Relaxed structures from a DFT study of these cases:
- RuO4 adsorbed on a full inhibitor layer of methanesulfonic acid (bound by MeSO3H → CH3SO3* + ½ H2; 5.7 per nm²) on bare Ru(0001)
- the reaction [CH2O3S]H* + RuO4 → [CH2O3S]ORuO2(OH)* at a full inhibitor layer of methanesulfonic acid (bound by MeSO3H → CH3SO3* + ½ H2; 5.7 per nm²) on bare Ru(0001)
- the reaction RuO4 → RuO3* + O* at a full inhibitor layer of methanesulfonic acid (bound by MeSO3H → CH3SO3* + ½ H2; 5.7 per nm²) on bare Ru(0001)
- RuO4 adsorbed on a full inhibitor layer of methanesulfonic acid (bound by MeSO3H → CH3SO3* + ½ H2; 5.7 per nm²), less one molecule per cell, on bare Ru(0001)
- the reaction RuO4 → RuO3* + O* at a full inhibitor layer of methanesulfonic acid (bound by MeSO3H → CH3SO3* + ½ H2; 5.7 per nm²), less one molecule per cell, on bare Ru(0001)

They can include metastable forms and reference structures, such as a clean host or a free molecule. Learned potentials proposed many of the starting structures, and made any amorphous part.

A slab (C8H24O28Ru101S8, net moment 0.3 μB), relaxed in r2SCAN+rVV10 with the first 50 atoms held:
169
Lattice="13.485 0 0 -6.7425 11.6784 0 0 0 27.5" pbc="T T F"
Ru 0 1.557 6
Ru 2.697 1.557 6
Ru 5.394 1.557 6
Ru 8.091 1.557 6
Ru 10.788 1.557 6
Ru -1.349 3.893 6
Ru 1.348 3.893 6
Ru 4.045 3.893 6
Ru 6.742 3.893 6
Ru 9.439 3.893 6
Ru -2.697 6.229 6
Ru 0 6.229 6
Ru 2.697 6.229 6
Ru 5.394 6.229 6
Ru 8.091 6.229 6
Ru -4.046 8.564 6
Ru -1.349 8.564 6
Ru 1.348 8.564 6
Ru 4.045 8.564 6
Ru 6.742 8.564 6
Ru -5.394 10.9 6
Ru -2.697 10.9 6
Ru 0 10.9 6
Ru 2.697 10.9 6
Ru 5.394 10.9 6
Ru 1.348 0.779 8.126
Ru 4.045 0.779 8.126
Ru 6.742 0.779 8.126
Ru 9.439 0.779 8.126
Ru 12.136 0.779 8.126
Ru 0 3.114 8.126
Ru 2.697 3.114 8.126
Ru 5.394 3.114 8.126
Ru 8.091 3.114 8.126
Ru 10.788 3.114 8.126
Ru -1.349 5.45 8.126
Ru 1.348 5.45 8.126
Ru 4.045 5.45 8.126
Ru 6.742 5.45 8.126
Ru 9.439 5.45 8.126
Ru -2.697 7.786 8.126
Ru 0 7.786 8.126
Ru 2.697 7.786 8.126
Ru 5.394 7.786 8.126
Ru 8.091 7.786 8.126
Ru -4.046 10.121 8.126
Ru -1.349 10.121 8.126
Ru 1.348 10.121 8.126
Ru 4.045 10.121 8.126
Ru 6.742 10.121 8.126
Ru 1.351 3.89 10.247
Ru 9.442 3.895 10.247
Ru 5.392 10.899 10.247
Ru 5.393 1.549 10.262
Ru 0.004 1.555 10.259
Ru 2.7 1.553 10.259
Ru 8.096 1.553 10.259
Ru 10.785 1.555 10.259
Ru -1.348 3.896 10.258
Ru 4.046 3.892 10.252
Ru 6.745 3.895 10.254
Ru -2.694 6.232 10.26
Ru -0.004 6.226 10.258
Ru 2.7 6.226 10.254
Ru 5.395 6.228 10.254
Ru 8.092 6.227 10.251
Ru -4.037 8.566 10.263
Ru -1.351 8.58 10.268
Ru 1.344 8.569 10.262
Ru 4.047 8.563 10.251
Ru 6.741 8.563 10.254
Ru -5.392 10.905 10.258
Ru -2.681 10.894 10.268
Ru -0.011 10.888 10.268
Ru 2.694 10.9 10.259
Ru 1.349 0.78 12.299
Ru 4.053 0.777 12.296
Ru 6.744 0.78 12.285
Ru 9.445 0.777 12.298
Ru 12.146 0.771 12.281
Ru 0.003 3.122 12.281
Ru 2.703 3.12 12.278
Ru 5.399 3.119 12.284
Ru 8.104 3.117 12.271
Ru 10.781 3.11 12.281
Ru -1.348 5.446 12.298
Ru 1.349 5.438 12.271
Ru 4.047 5.438 12.284
Ru 9.433 5.448 12.278
Ru 6.754 5.453 12.283
Ru -2.697 7.789 12.296
Ru 0.004 7.782 12.285
Ru 2.703 7.78 12.284
Ru 5.388 7.791 12.284
Ru 8.088 7.783 12.284
Ru -4.046 10.12 12.285
Ru 1.349 10.116 12.296
Ru 4.052 10.113 12.277
Ru 6.736 10.126 12.271
Ru -1.345 10.119 12.457
O 12.202 0.916 14.449
O 6.767 0.955 14.428
O 2.722 3.018 14.416
O 10.882 2.989 14.449
O -0.148 3.096 14.449
O 8.028 3.066 14.4
O 1.346 5.529 14.4
O 9.514 5.513 14.416
O 0.149 7.675 14.428
O -4.207 10.048 14.428
O -1.344 10.119 14.381
O 3.958 10.148 14.416
O 6.82 10.084 14.4
O 9.48 0.597 14.505
O 1.489 0.898 14.506
O 3.933 0.873 14.461
O 5.57 3.078 14.469
O -1.518 5.506 14.505
O 4.203 5.461 14.459
O 6.658 5.574 14.459
O -2.719 7.634 14.461
O 5.333 7.644 14.459
O 2.586 7.651 14.47
O 8.039 7.949 14.469
O 1.495 10.171 14.461
S -1.345 2.334 14.842
S 6.806 2.365 14.843
S 5.398 6.226 14.849
S 1.351 6.937 14.843
S 8.038 9.376 14.843
S 2.726 1.613 14.869
S -2.756 6.218 14.869
S 2.739 10.847 14.869
Ru -1.344 10.119 16.176
C 2.781 1.712 16.62
C -1.345 2.333 16.604
C 6.901 2.419 16.595
C -2.869 6.216 16.62
C 5.398 6.226 16.612
C 1.35 6.828 16.595
C 7.944 9.431 16.595
C 2.797 10.75 16.62
O -0.908 8.57 16.816
O -2.903 10.515 16.816
O -0.221 11.27 16.816
H -0.55 1.669 16.937
H 7.815 1.907 16.883
H 11.168 1.978 16.937
H 3.625 2.354 16.867
H -1.166 3.354 16.937
H 6.939 3.473 16.868
H 5.224 5.205 16.947
H 0.449 6.292 16.883
H 2.243 6.268 16.868
H 6.369 6.586 16.947
H 9.638 6.627 16.866
H 4.6 6.887 16.946
H 7.013 8.937 16.868
H 2.932 9.698 16.867
H -5.556 10.479 16.883
H 2.939 0.703 17.005
H 6.048 1.892 17.013
H 1.851 2.168 16.955
H -2.8 5.183 16.954
H -2.075 6.858 17.005
H 1.32 7.83 17.014
H -4.658 8.956 17.013
H 1.843 11.116 17.005
H 3.656 11.328 16.955

A slab (C8H24O28Ru101S8), relaxed in r2SCAN+rVV10 with the first 50 atoms held:
169
Lattice="13.485 0 0 -6.7425 11.6784 0 0 0 27.5" pbc="T T F"
Ru 0 1.557 6
Ru 2.697 1.557 6
Ru 5.394 1.557 6
Ru 8.091 1.557 6
Ru 10.788 1.557 6
Ru -1.349 3.893 6
Ru 1.348 3.893 6
Ru 4.045 3.893 6
Ru 6.742 3.893 6
Ru 9.439 3.893 6
Ru -2.697 6.229 6
Ru 0 6.229 6
Ru 2.697 6.229 6
Ru 5.394 6.229 6
Ru 8.091 6.229 6
Ru -4.046 8.564 6
Ru -1.349 8.564 6
Ru 1.348 8.564 6
Ru 4.045 8.564 6
Ru 6.742 8.564 6
Ru -5.394 10.9 6
Ru -2.697 10.9 6
Ru 0 10.9 6
Ru 2.697 10.9 6
Ru 5.394 10.9 6
Ru 1.348 0.779 8.126
Ru 4.045 0.779 8.126
Ru 6.742 0.779 8.126
Ru 9.439 0.779 8.126
Ru 12.136 0.779 8.126
Ru 0 3.114 8.126
Ru 2.697 3.114 8.126
Ru 5.394 3.114 8.126
Ru 8.091 3.114 8.126
Ru 10.788 3.114 8.126
Ru -1.349 5.45 8.126
Ru 1.348 5.45 8.126
Ru 4.045 5.45 8.126
Ru 6.742 5.45 8.126
Ru 9.439 5.45 8.126
Ru -2.697 7.786 8.126
Ru 0 7.786 8.126
Ru 2.697 7.786 8.126
Ru 5.394 7.786 8.126
Ru 8.091 7.786 8.126
Ru -4.046 10.121 8.126
Ru -1.349 10.121 8.126
Ru 1.348 10.121 8.126
Ru 4.045 10.121 8.126
Ru 6.742 10.121 8.126
Ru 5.395 1.557 10.223
Ru 1.347 3.893 10.24
Ru 4.042 3.896 10.249
Ru 6.746 3.897 10.247
Ru 1.354 8.57 10.248
Ru -2.692 10.898 10.243
Ru 0.006 1.547 10.264
Ru 8.096 1.549 10.26
Ru 2.689 1.553 10.256
Ru 10.784 1.556 10.264
Ru -1.353 3.893 10.254
Ru 9.442 3.901 10.259
Ru -2.701 6.231 10.26
Ru -0.001 6.223 10.251
Ru 2.706 6.229 10.256
Ru 5.395 6.236 10.259
Ru 8.093 6.228 10.257
Ru -4.042 8.569 10.261
Ru -1.352 8.569 10.253
Ru 4.047 8.581 10.293
Ru 6.738 8.566 10.277
Ru -5.402 10.907 10.269
Ru -0.004 10.889 10.252
Ru 2.715 10.898 10.254
Ru 5.385 10.892 10.283
Ru 1.388 0.793 12.333
Ru 3.997 0.752 12.28
Ru 6.769 0.756 12.293
Ru 9.418 0.783 12.3
Ru 12.14 0.782 12.295
Ru 0.003 3.123 12.264
Ru 2.686 3.113 12.293
Ru 8.1 3.117 12.297
Ru 10.781 3.114 12.29
Ru 5.39 3.184 12.28
Ru 1.358 5.434 12.263
Ru 4.058 5.419 12.291
Ru 6.754 5.424 12.276
Ru -1.346 5.45 12.288
Ru 9.431 5.453 12.299
Ru -2.694 7.8 12.289
Ru 0.006 7.773 12.28
Ru 2.703 7.778 12.297
Ru 5.394 7.783 12.324
Ru 8.095 7.787 12.3
Ru -4.025 10.146 12.288
Ru 1.318 10.139 12.303
Ru 6.731 10.124 12.31
Ru -1.343 10.094 12.377
Ru 4.036 10.127 12.387
O 5.361 1.603 13.425
O 1.289 10.115 14.151
O -1.288 10.397 14.279
O 12.213 0.971 14.419
O 2.899 2.966 14.4
O -0.119 3.137 14.371
O 6.71 5.432 14.413
O 1.35 5.492 14.382
O 0.144 7.634 14.443
O -2.668 7.675 14.435
O -4.14 10.08 14.426
O 1.559 0.931 14.512
O 9.318 0.911 14.471
O 7.884 2.904 14.47
O 10.926 3.051 14.462
O 4.257 5.341 14.478
O -1.486 5.531 14.486
O 9.55 5.555 14.476
O 5.398 7.51 14.531
O 2.58 7.615 14.476
O 8.101 7.974 14.515
O 6.873 10.091 14.463
O 3.897 10.18 14.665
S -1.296 2.378 14.847
S 5.468 6.081 14.874
S -2.703 6.266 14.866
S 1.353 6.89 14.85
S -5.373 9.405 14.871
H 4.202 0.311 15.072
S 8.241 1.642 15.141
S 2.407 1.878 15.285
O 7.047 0.789 15.37
Ru 0.1 10.33 15.511
C 3.812 0.964 15.849
S 3.633 10.387 16.096
H 4.572 1.681 16.152
O 1.785 2.381 16.485
H 3.682 8.081 16.458
O 2.206 10.46 16.508
C -1.188 2.434 16.59
H 9.519 2.91 16.605
C 5.574 5.915 16.626
C -2.718 6.354 16.623
C 1.329 6.753 16.599
C -5.316 9.526 16.626
H 3.474 0.377 16.702
C 8.793 2.112 16.74
H 5.275 8.836 16.667
O 4.383 11.467 16.705
H 5.656 4.848 16.821
O -0.308 9.31 16.795
H -0.255 1.947 16.858
H -1.14 3.487 16.86
H 2.182 6.135 16.875
H 0.405 6.24 16.858
H -3.686 6.756 16.916
H -1.915 7.028 16.923
C 4.215 8.919 16.89
H -4.316 9.237 16.945
H -5.523 10.566 16.877
H 11.449 1.905 17.007
H -2.584 5.352 17.026
H 6.472 6.435 16.955
H 1.353 7.75 17.035
H 4.687 6.327 17.095
H 7.408 8.876 17.054
H 9.227 1.23 17.211
H 7.918 2.467 17.282
H 4.031 9.023 17.958

A slab (C8H24O28Ru101S8), relaxed in r2SCAN+rVV10 with the first 50 atoms held:
169
Lattice="13.485 0 0 -6.7425 11.6784 0 0 0 27.5" pbc="T T F"
Ru 0 1.557 6
Ru 2.697 1.557 6
Ru 5.394 1.557 6
Ru 8.091 1.557 6
Ru 10.788 1.557 6
Ru -1.349 3.893 6
Ru 1.348 3.893 6
Ru 4.045 3.893 6
Ru 6.742 3.893 6
Ru 9.439 3.893 6
Ru -2.697 6.229 6
Ru 0 6.229 6
Ru 2.697 6.229 6
Ru 5.394 6.229 6
Ru 8.091 6.229 6
Ru -4.046 8.564 6
Ru -1.349 8.564 6
Ru 1.348 8.564 6
Ru 4.045 8.564 6
Ru 6.742 8.564 6
Ru -5.394 10.9 6
Ru -2.697 10.9 6
Ru 0 10.9 6
Ru 2.697 10.9 6
Ru 5.394 10.9 6
Ru 1.348 0.779 8.126
Ru 4.045 0.779 8.126
Ru 6.742 0.779 8.126
Ru 9.439 0.779 8.126
Ru 12.136 0.779 8.126
Ru 0 3.114 8.126
Ru 2.697 3.114 8.126
Ru 5.394 3.114 8.126
Ru 8.091 3.114 8.126
Ru 10.788 3.114 8.126
Ru -1.349 5.45 8.126
Ru 1.348 5.45 8.126
Ru 4.045 5.45 8.126
Ru 6.742 5.45 8.126
Ru 9.439 5.45 8.126
Ru -2.697 7.786 8.126
Ru 0 7.786 8.126
Ru 2.697 7.786 8.126
Ru 5.394 7.786 8.126
Ru 8.091 7.786 8.126
Ru -4.046 10.121 8.126
Ru -1.349 10.121 8.126
Ru 1.348 10.121 8.126
Ru 4.045 10.121 8.126
Ru 6.742 10.121 8.126
Ru 5.387 1.57 10.229
Ru 1.347 3.894 10.25
Ru -1.345 8.562 10.232
Ru -0.014 10.9 10.244
Ru 2.709 10.889 10.249
Ru 0.009 1.55 10.267
Ru 2.691 1.554 10.26
Ru 8.091 1.566 10.256
Ru 10.786 1.553 10.271
Ru -1.352 3.892 10.259
Ru 4.045 3.894 10.257
Ru 6.745 3.889 10.261
Ru 9.441 3.901 10.257
Ru -2.698 6.231 10.258
Ru 0.003 6.224 10.256
Ru 2.705 6.227 10.26
Ru 5.396 6.233 10.258
Ru 8.095 6.228 10.257
Ru -4.036 8.571 10.258
Ru 1.351 8.565 10.256
Ru 4.052 8.57 10.274
Ru 6.742 8.564 10.272
Ru -5.398 10.909 10.265
Ru -2.682 10.899 10.251
Ru 5.391 10.896 10.271
Ru 6.833 0.736 12.32
Ru 1.393 0.792 12.334
Ru 4.019 0.753 12.293
Ru 9.404 0.755 12.286
Ru 12.141 0.774 12.295
Ru -0.006 3.122 12.279
Ru 2.683 3.115 12.304
Ru 8.105 3.125 12.314
Ru 10.773 3.106 12.288
Ru 5.397 3.159 12.31
Ru 1.357 5.443 12.278
Ru 4.064 5.418 12.293
Ru 6.756 5.432 12.279
Ru -1.343 5.451 12.29
Ru 9.439 5.458 12.296
Ru -2.684 7.806 12.28
Ru 0.018 7.795 12.284
Ru 2.705 7.792 12.292
Ru 5.394 7.785 12.313
Ru 8.1 7.79 12.296
Ru -4.023 10.149 12.284
Ru 4.036 10.125 12.333
Ru 6.741 10.127 12.302
Ru 1.341 10.176 12.278
Ru -1.336 10.096 12.378
O 5.387 1.568 13.455
O 1.164 11.545 13.863
O -1.12 10.278 14.235
O 12.18 0.932 14.428
O 2.825 2.98 14.409
O 8.078 3.034 14.377
O 10.844 2.978 14.44
O -0.195 3.12 14.396
O 1.341 5.549 14.413
O 6.715 5.51 14.416
O -2.634 7.703 14.426
O -4.133 10.084 14.424
O 1.509 0.926 14.48
O 4.262 5.365 14.46
O -1.469 5.543 14.489
O 9.572 5.595 14.469
O 2.609 7.647 14.461
O 5.371 7.554 14.509
O 0.175 7.725 14.467
O 8.113 7.975 14.513
O 6.879 10.088 14.467
O 3.892 10.248 14.47
S 12.118 2.343 14.852
S 5.455 6.125 14.872
S -2.678 6.295 14.86
S 1.369 6.953 14.857
S -5.363 9.404 14.869
H 4.083 0.298 15.077
S 2.335 1.877 15.284
Ru 0.172 10.811 15.418
S 7.583 2.731 15.748
S 3.414 10.425 15.841
C 3.734 0.975 15.852
O 6.176 3.037 15.921
O 1.975 9.992 15.985
H 4.518 1.685 16.113
O 8.013 1.424 16.197
H 8.24 4.887 16.414
H 3.949 8.227 16.385
O 10.447 0.007 16.453
O 1.662 2.358 16.464
C -1.336 2.396 16.601
H 9.535 3.677 16.615
C 5.515 5.99 16.622
C -2.681 6.401 16.619
C 1.353 6.866 16.611
C -5.297 9.516 16.625
H 3.412 0.409 16.724
H 5.295 9.355 16.667
C 8.477 3.883 16.756
H 5.647 4.924 16.819
C 4.229 9.188 16.795
O -0.577 11.209 16.849
H -0.489 1.798 16.927
H -1.165 3.436 16.871
H 0.45 6.328 16.892
H 2.225 6.291 16.917
H -3.652 6.787 16.923
H -1.888 7.094 16.897
H -4.295 9.229 16.937
H -5.498 10.555 16.886
H 11.203 1.999 16.957
H -2.518 5.413 17.04
H 4.585 6.358 17.045
H 6.363 6.572 16.978
H 1.365 7.882 17
H 7.435 8.857 17.052
H 8.174 3.71 17.788
H 3.922 9.311 17.832

A slab (C8H24O24Ru100S8), relaxed in r2SCAN+rVV10 with the first 50 atoms held:
164
Lattice="13.485 0 0 -6.7425 11.6784 0 0 0 25" pbc="T T F"
Ru 0 1.557 6
Ru 2.697 1.557 6
Ru 5.394 1.557 6
Ru 8.091 1.557 6
Ru 10.788 1.557 6
Ru -1.349 3.893 6
Ru 1.348 3.893 6
Ru 4.045 3.893 6
Ru 6.742 3.893 6
Ru 9.439 3.893 6
Ru -2.697 6.229 6
Ru 0 6.229 6
Ru 2.697 6.229 6
Ru 5.394 6.229 6
Ru 8.091 6.229 6
Ru -4.046 8.564 6
Ru -1.349 8.564 6
Ru 1.348 8.564 6
Ru 4.045 8.564 6
Ru 6.742 8.564 6
Ru -5.394 10.9 6
Ru -2.697 10.9 6
Ru 0 10.9 6
Ru 2.697 10.9 6
Ru 5.394 10.9 6
Ru 1.348 0.779 8.126
Ru 4.045 0.779 8.126
Ru 6.742 0.779 8.126
Ru 9.439 0.779 8.126
Ru 12.136 0.779 8.126
Ru 0 3.114 8.126
Ru 2.697 3.114 8.126
Ru 5.394 3.114 8.126
Ru 8.091 3.114 8.126
Ru 10.788 3.114 8.126
Ru -1.349 5.45 8.126
Ru 1.348 5.45 8.126
Ru 4.045 5.45 8.126
Ru 6.742 5.45 8.126
Ru 9.439 5.45 8.126
Ru -2.697 7.786 8.126
Ru 0 7.786 8.126
Ru 2.697 7.786 8.126
Ru 5.394 7.786 8.126
Ru 8.091 7.786 8.126
Ru -4.046 10.121 8.126
Ru -1.349 10.121 8.126
Ru 1.348 10.121 8.126
Ru 4.045 10.121 8.126
Ru 6.742 10.121 8.126
Ru 9.44 3.895 10.249
Ru -1.351 8.569 10.25
Ru -2.689 10.899 10.246
Ru 0.008 1.552 10.263
Ru 2.699 1.557 10.253
Ru 5.394 1.557 10.262
Ru 8.093 1.552 10.257
Ru 10.786 1.555 10.26
Ru -1.348 3.896 10.26
Ru 1.357 3.886 10.258
Ru 4.043 3.888 10.268
Ru 6.739 3.891 10.261
Ru -2.696 6.231 10.258
Ru -0.004 6.226 10.26
Ru 2.7 6.225 10.262
Ru 5.393 6.227 10.26
Ru 8.091 6.229 10.259
Ru -4.043 8.564 10.265
Ru 1.349 8.565 10.265
Ru 4.046 8.562 10.259
Ru 6.742 8.563 10.262
Ru -5.391 10.905 10.263
Ru -0.003 10.894 10.257
Ru 2.692 10.899 10.26
Ru 5.394 10.899 10.254
Ru 4.068 0.749 12.26
Ru 1.38 0.784 12.313
Ru 6.72 0.754 12.31
Ru 9.442 0.776 12.296
Ru 12.144 0.773 12.288
Ru -0.001 3.121 12.28
Ru 2.71 3.093 12.32
Ru 5.387 3.1 12.304
Ru 8.1 3.114 12.272
Ru 10.778 3.112 12.281
Ru 1.348 5.438 12.278
Ru 4.043 5.436 12.293
Ru 9.431 5.449 12.283
Ru -1.349 5.45 12.297
Ru 6.753 5.451 12.29
Ru -2.686 7.811 12.299
Ru -0.009 7.801 12.294
Ru 2.698 7.782 12.294
Ru 5.387 7.791 12.292
Ru 8.09 7.786 12.296
Ru -4.018 10.133 12.299
Ru -1.357 10.136 12.269
Ru 1.324 10.117 12.3
Ru 4.052 10.114 12.283
Ru 6.737 10.129 12.281
O 8.032 3.05 14.406
O 10.857 3.002 14.445
O -0.178 3.116 14.429
O 9.515 5.546 14.445
O 1.31 5.554 14.423
O 3.934 10.146 14.446
O 6.847 10.099 14.429
O 9.469 0.607 14.511
O 1.453 0.881 14.459
O 6.767 0.927 14.543
O 12.179 0.932 14.465
O 2.712 2.98 14.475
O 5.57 3.043 14.536
O -1.516 5.516 14.518
O 4.195 5.462 14.465
O 6.653 5.567 14.475
O 5.334 7.643 14.474
O -2.694 7.663 14.487
O 0.118 7.718 14.481
O 2.563 7.666 14.507
O 8.06 7.968 14.523
O -4.165 10.06 14.477
O 1.464 10.187 14.489
H 4.291 0.571 14.684
S 12.119 2.353 14.848
S 6.825 2.358 14.882
S -2.745 6.242 14.868
S 5.391 6.223 14.857
S 1.322 6.959 14.859
S -5.422 9.397 14.867
S 2.718 10.859 14.867
S 2.311 1.79 15.254
C 3.774 0.866 15.606
H -3.263 11.65 16.148
H 4.411 1.507 16.204
O 1.745 2.109 16.546
C -1.352 2.388 16.605
C 7.014 2.452 16.636
C -2.839 6.245 16.63
C 5.379 6.217 16.622
C 1.282 6.85 16.618
C -5.473 9.516 16.625
C 2.765 10.791 16.629
H -0.457 1.865 16.934
H 7.967 1.979 16.867
H -1.298 3.433 16.904
H 7.048 3.507 16.899
H 0.408 6.257 16.879
H 2.185 6.335 16.939
H -3.779 6.725 16.897
H 2.837 9.742 16.909
H -5.507 10.577 16.871
H 11.212 1.925 16.954
H -2.834 5.211 16.969
H 5.205 5.194 16.951
H 6.345 6.584 16.965
H -1.991 6.803 17.022
H 4.575 6.872 16.951
H 1.215 7.855 17.031
H 7.109 9.016 16.969
H -4.576 9.051 17.031
H 1.851 11.236 17.017
H 3.651 11.329 16.961
H 6.194 1.943 17.136
